Relaxed crystal structures

Ag2MgI4 (I-42m), relaxed in r2SCAN+rVV10:
{"group": "I-42m", "cell": {"a": 6.414, "c": 12.37}, "sites": [["Ag", "4d", 0, 0.5, 0.25], ["Mg", "2a", 0, 0, 0], ["I", "8i", 0.2592, 0.2592, 0.114]]}

Ag2ZnCl4 (I-42m), relaxed in r2SCAN+rVV10:
{"group": "I-42m", "cell": {"a": 5.981, "c": 10.169}, "sites": [["Ag", "4d", 0, 0.5, 0.25], ["Zn", "2a", 0, 0, 0], ["Cl", "8i", 0.2357, 0.2357, 0.107]]}

Li2BeF4 (I-42m), relaxed in r2SCAN+rVV10:
{"group": "I-42m", "cell": {"a": 4.513, "c": 7.219}, "sites": [["Li", "4d", 0, 0.5, 0.25], ["Be", "2a", 0, 0, 0], ["F", "8i", 0.198, 0.198, 0.1234]]}

Li2HgCl4 (I-42m), relaxed in r2SCAN+rVV10:
{"group": "I-42m", "cell": {"a": 5.436, "c": 11.182}, "sites": [["Li", "4d", 0, 0.5, 0.25], ["Hg", "2a", 0, 0, 0], ["Cl", "8i", 0.267, 0.267, 0.1303]]}

Cu2ZnCl4 (I-42m), relaxed in r2SCAN+rVV10:
{"group": "I-42m", "cell": {"a": 5.285, "c": 10.453}, "sites": [["Cu", "4d", 0, 0.5, 0.25], ["Zn", "2a", 0, 0, 0], ["Cl", "8i", 0.253, 0.253, 0.1211]]}

Li2SO4 (I-42m), relaxed in PBEsol:
{"group": "I-42m", "cell": {"a": 4.724, "c": 7.247}, "sites": [["Li", "4d", 0, 0.5, 0.25], ["S", "2a", 0, 0, 0], ["O", "8i", 0.1831, 0.1831, 0.1173]]}

Na2ZnI4 (I-42m), relaxed in r2SCAN+rVV10:
{"group": "I-42m", "cell": {"a": 7.554, "c": 10.386}, "sites": [["Na", "4d", 0, 0.5, 0.25], ["Zn", "2a", 0, 0, 0], ["I", "8i", 0.2183, 0.2183, 0.116]]}

Cd2GeS4 (I-42m), relaxed in r2SCAN+rVV10:
{"group": "I-42m", "cell": {"a": 5.943, "c": 9.82}, "sites": [["Cd", "4d", 0, 0.5, 0.25], ["Ge", "2a", 0, 0, 0], ["S", "8i", 0.2327, 0.2327, 0.1066]]}

Li2HgCl4 (I-42m), relaxed in PBEsol:
{"group": "I-42m", "cell": {"a": 5.536, "c": 11.177}, "sites": [["Li", "4d", 0, 0.5, 0.25], ["Hg", "2a", 0, 0, 0], ["Cl", "8i", 0.2579, 0.2579, 0.1324]]}

Na2HgI4 (I-42m), relaxed in r2SCAN+rVV10:
{"group": "I-42m", "cell": {"a": 7.73, "c": 9.402}, "sites": [["Na", "4d", 0, 0.5, 0.25], ["Hg", "2a", 0, 0, 0], ["I", "8i", 0.2437, 0.2437, 0.107]]}

Li2HgBr4 (I-42m), relaxed in PBEsol:
{"group": "I-42m", "cell": {"a": 5.875, "c": 11.516}, "sites": [["Li", "4d", 0, 0.5, 0.25], ["Hg", "2a", 0, 0, 0], ["Br", "8i", 0.2634, 0.2634, 0.1274]]}

Cd2GeS4 (I-42m), relaxed in PBEsol:
{"group": "I-42m", "cell": {"a": 5.881, "c": 9.934}, "sites": [["Cd", "4d", 0, 0.5, 0.25], ["Ge", "2a", 0, 0, 0], ["S", "8i", 0.2352, 0.2352, 0.1069]]}

Li2HgCl4 (I-42m), relaxed in LDA:
{"group": "I-42m", "cell": {"a": 5.328, "c": 10.859}, "sites": [["Li", "4d", 0, 0.5, 0.25], ["Hg", "2a", 0, 0, 0], ["Cl", "8i", 0.2712, 0.2712, 0.129]]}
